Relaxed surfaces of LuNi3H (Pm-3m)

Miller indices refer to the conventional cell with roughly a = 3.8 Å. A slab's termination, or an adsorbate's site, needn't be the most stable one. Unless it was free, the lattice is the bulk crystal's, which may come from another functional.

A (111) slab (12 H, 12 Lu and 36 Ni atoms), relaxed in r2SCAN:
60
Lattice="5.3749 0 0 0 9.3095 0 0 0 28.4057" pbc="T T F"
H 0 0.004 8.045
H 2.687 1.541 8.145
H 0 6.211 8.19
Lu 0 3.125 8.54
Lu 2.687 7.74 8.547
Ni 1.338 0.77 8.82
Ni 4.036 0.77 8.82
Ni 2.687 3.091 8.838
Ni 1.348 5.434 8.843
Ni 4.026 5.434 8.843
Ni 0 7.774 8.827
Ni 1.298 2.349 10.886
Ni 4.077 2.349 10.886
Ni 0 4.605 10.891
Ni 1.384 7.01 10.887
Ni 3.991 7.01 10.887
Ni 2.687 9.262 10.882
Lu 0 0.001 10.99
Lu 2.687 4.652 10.983
H 0 3.105 11.843
H 2.687 7.758 11.849
Lu 2.687 1.553 13.031
Lu 0 6.206 13.036
Ni 0 1.572 13.153
Ni 1.325 3.868 13.155
Ni 4.05 3.868 13.155
Ni 2.687 6.226 13.153
Ni 1.36 8.525 13.152
Ni 4.015 8.525 13.152
H 2.687 4.672 14.211
H 0 9.292 14.194
Ni 1.362 0.787 15.251
Ni 4.012 0.787 15.251
Ni 2.687 3.082 15.253
Ni 1.327 5.439 15.254
Ni 4.048 5.439 15.254
Ni 0 7.738 15.252
Lu 0 3.102 15.375
Lu 2.687 7.758 15.37
H 2.687 1.549 16.563
H 0 6.206 16.557
Lu 0 0.002 17.423
Lu 2.687 4.654 17.416
Ni 2.687 0.049 17.514
Ni 1.389 2.306 17.519
Ni 3.985 2.306 17.519
Ni 0 4.703 17.523
Ni 1.304 6.955 17.518
Ni 4.071 6.955 17.518
Ni 0 1.563 19.568
Ni 1.349 3.885 19.586
Ni 4.026 3.885 19.586
Ni 2.687 6.19 19.579
Ni 1.339 8.53 19.562
Ni 4.036 8.53 19.562
Lu 2.687 1.53 19.866
Lu 0 6.225 19.859
H 2.687 7.753 20.215
H 0 3.113 20.26
H 2.687 4.651 20.361

A (111) slab (6 H, 6 Lu and 18 Ni atoms), relaxed in r2SCAN with the first 10 atoms held:
30
Lattice="5.3749 0 0 2.6874 4.6548 0 0 0 27.3085" pbc="T T F"
H 2.687 1.552 12.009
Ni 1.344 0.776 13.106
Ni 4.031 0.776 13.106
Ni 2.687 3.103 13.106
Lu 5.375 3.103 13.106
H 0 0 14.203
Lu 2.687 1.552 15.3
Ni 5.375 1.552 15.3
Ni 4.031 3.879 15.3
Ni 6.719 3.879 15.3
H 0 0 8.073
H 5.375 3.103 8.098
Lu 2.687 1.552 8.588
Ni 5.375 1.565 8.81
Ni 4.042 3.872 8.81
Ni 6.707 3.872 8.81
Lu 0 0 10.944
Ni 2.687 0.042 10.907
Ni 1.38 2.307 10.907
Ni 3.995 2.307 10.907
H 5.375 3.103 16.667
Lu 0 0 17.459
Ni 4.053 2.34 17.51
Ni 6.697 2.34 17.51
Ni 5.375 4.629 17.51
Ni 1.34 0.774 19.582
Ni 4.035 0.774 19.582
Ni 2.687 3.107 19.582
Lu 5.375 3.103 19.869
H 2.687 1.552 20.215

A (221) slab (18 H, 18 Lu and 54 Ni atoms), relaxed in r2SCAN:
90
Lattice="5.3749 0 0 0 16.1246 0 0 0 26.6418" pbc="T T F"
H 3.045 7.72 7.116
Ni 2.592 6.339 7.824
H 2.57 4.684 8.001
Ni 5.306 14.255 8.006
H 0.226 1.956 8.147
Lu 5.265 7.184 8.199
Lu 2.625 15.185 8.275
Ni 5.364 0.377 8.475
Ni 2.642 8.547 8.485
Ni 1.124 4.834 8.963
Ni 4.052 4.815 8.971
Ni 1.433 12.886 9.106
Ni 3.797 12.886 9.105
Lu 2.565 2.578 9.259
Lu 5.297 10.717 9.282
Ni 5.262 2.639 9.553
Ni 2.609 10.703 9.627
H 5.278 4.257 10.141
Ni 1.402 0.435 10.331
Ni 3.845 0.464 10.292
Ni 1.149 8.574 10.27
Ni 4.081 8.571 10.295
H 2.612 12.297 10.333
Lu 2.604 6.343 10.57
Ni 5.293 6.304 10.737
Lu 5.301 14.379 10.681
Ni 2.618 14.372 10.873
Ni 1.318 3.999 11.36
Ni 3.894 3.987 11.355
Ni 1.207 12.094 11.478
Ni 4.015 12.093 11.476
H 2.63 0.01 11.597
H 5.301 8.221 11.63
Ni 2.615 1.856 12.014
Ni 5.3 9.944 12.043
Lu 5.304 1.793 12.083
Lu 2.61 9.873 12.102
H 2.614 3.623 12.665
Ni 1.289 7.578 12.656
Ni 3.931 7.576 12.659
H 5.3 11.672 12.722
Ni 1.24 15.641 12.736
Ni 3.988 15.642 12.728
Ni 2.611 5.37 13.259
Lu 5.298 5.366 13.252
Lu 2.611 13.446 13.39
Ni 5.298 13.442 13.383
Ni 1.3 3.17 13.913
Ni 3.927 3.171 13.906
H 2.613 7.14 13.919
Ni 1.243 11.236 13.983
Ni 3.977 11.234 13.986
H 5.302 15.189 13.976
Lu 5.298 8.939 14.54
Ni 5.303 0.832 14.628
Lu 2.616 0.894 14.559
Ni 2.613 8.868 14.599
H 5.318 2.677 15.044
H 2.613 10.591 15.012
Ni 1.328 6.719 15.166
Ni 3.894 6.718 15.164
Ni 1.206 14.825 15.287
Ni 4.006 14.813 15.281
Ni 5.305 4.44 15.769
Ni 2.606 12.508 15.904
Lu 2.614 4.433 15.96
Lu 5.291 12.47 16.072
Ni 4.09 2.252 16.311
H 5.299 6.515 16.309
Ni 1.393 10.241 16.347
Ni 1.158 2.223 16.35
Ni 3.836 10.238 16.372
H 2.591 14.555 16.501
Ni 5.297 8.109 17.015
Ni 2.575 0.049 17.089
Lu 5.252 0.11 17.383
Lu 2.609 8.095 17.36
Ni 1.109 5.926 17.537
Ni 4.121 5.926 17.535
Ni 1.364 13.997 17.67
Ni 3.811 13.978 17.679
Ni 2.677 2.31 18.166
Ni 5.329 10.265 18.157
Lu 5.312 3.627 18.367
Lu 2.578 11.628 18.442
H 2.913 0.732 18.495
Ni 2.618 4.557 18.636
H 5.257 14.128 18.641
Ni 5.28 12.473 18.818
H 0.358 11.092 19.526
